Relaxed crystal structures

KS (P-62m), relaxed in r2SCAN:
{"group": "P-62m", "cell": {"a": 8.507, "c": 5.848}, "sites": [["K", "3f", 0.3073, 0, 0], ["K", "3g", 0.6423, 0, 0.5], ["S", "2e", 0, 0, 0.3184], ["S", "4h", "1/3", "2/3", 0.1829]]}

K2PtS2 (Immm), relaxed in r2SCAN:
{"group": "Immm", "cell": {"a": 9.403, "b": 7.105, "c": 3.617}, "sites": [["Pt", "2a", 0, 0, 0], ["S", "4h", 0, 0.2163, 0.5], ["K", "4f", 0.3069, 0, 0.5]]}

KFeS2 (C2/c), relaxed in r2SCAN:
{"group": "C2/c", "cell": {"a": 7.083, "b": 11.344, "c": 5.42, "beta": 113.25}, "sites": [["K", "4e", 0, 0.3581, 0.25], ["Fe", "4e", 0, 0.9963, 0.25], ["S", "8f", 0.1949, 0.1089, 0.1068]]}

KAuS2 (P4/mbm), relaxed in r2SCAN:
{"group": "P4/mbm", "cell": {"a": 7.515, "c": 3.516}, "sites": [["K", "2a", 0, 0, 0], ["Au", "2d", 0, 0.5, 0], ["S", "4h", 0.1491, 0.6491, 0.5]]}

KAuS (Cmcm), relaxed in r2SCAN:
{"group": "Cmcm", "cell": {"a": 6.317, "b": 7.844, "c": 6.679}, "sites": [["Au", "4a", 0, 0, 0], ["S", "4c", 0, 0.2051, 0.25], ["K", "4c", 0, 0.6274, 0.25]]}

KAuS2 (C2/m), relaxed in r2SCAN:
{"group": "C2/m", "cell": {"a": 9.713, "b": 3.566, "c": 8.584, "beta": 131.44}, "sites": [["Au", "2a", 0, 0, 0], ["K", "2d", 0, 0.5, 0.5], ["S", "4i", 0.3696, 0, 0.7589]]}

KBS2 (C2/c), relaxed in r2SCAN:
{"group": "C2/c", "cell": {"a": 6.817, "b": 11.006, "c": 5.178, "beta": 113.56}, "sites": [["K", "4e", 0, 0.3594, 0.25], ["B", "4e", 0, 0.998, 0.25], ["S", "8f", 0.1608, 0.0939, 0.0888]]}

K2BeSiS4 (C2), relaxed in r2SCAN:
{"group": "C2", "cell": {"a": 7.102, "b": 11.169, "c": 5.398, "beta": 114.15}, "sites": [["K", "2a", 0, 0.358, 0], ["K", "2b", 0, 0.6395, 0.5], ["Be", "2a", 0, 0.9954, 0], ["Si", "2b", 0, 0.0018, 0.5], ["S", "4c", 0.1806, 0.1018, 0.8508], ["S", "4c", 0.8187, 0.8957, 0.6444]]}

K2AuBS4 (I4/mcm), no spin, relaxed in r2SCAN:
{"group": "I4/mcm", "cell": {"a": 7.551, "c": 12.536}, "sites": [["K", "4a", 0, 0, 0.25], ["K", "4c", 0, 0, 0], ["B", "4b", 0, 0.5, 0.25], ["Au", "4d", 0, 0.5, 0], ["S", "16l", 0.1379, 0.6379, 0.1475]]}

K2PtSiS4 (I4/mcm), relaxed in r2SCAN:
{"group": "I4/mcm", "cell": {"a": 7.587, "c": 12.872}, "sites": [["K", "4a", 0, 0, 0.25], ["K", "4c", 0, 0, 0], ["Si", "4b", 0, 0.5, 0.25], ["Pt", "4d", 0, 0.5, 0], ["S", "16l", 0.1467, 0.6467, 0.1365]]}

KAuS2 (Pmmm), no spin, relaxed in r2SCAN:
{"group": "Pmmm", "cell": {"a": 3.523, "b": 4.452, "c": 6.687}, "sites": [["K", "1a", 0, 0, 0], ["Au", "1g", 0, 0.5, 0.5], ["S", "2t", 0.5, 0.5, 0.2647]]}

KAuS2 (Pbam), no spin, relaxed in r2SCAN:
{"group": "Pbam", "cell": {"a": 15.16, "b": 7.593, "c": 3.521}, "sites": [["K", "4g", 0.1304, 0.8562, 0], ["Au", "4g", 0.1244, 0.3607, 0], ["S", "4h", 0.0547, 0.2072, 0.5], ["S", "4h", 0.1973, 0.5101, 0.5]]}

KAuS2 (Pbam), relaxed in r2SCAN:
{"group": "Pbam", "cell": {"a": 15.162, "b": 7.592, "c": 3.521}, "sites": [["K", "4g", 0.1305, 0.8562, 0], ["Au", "4g", 0.1244, 0.3607, 0], ["S", "4h", 0.0547, 0.2072, 0.5], ["S", "4h", 0.1973, 0.51, 0.5]]}
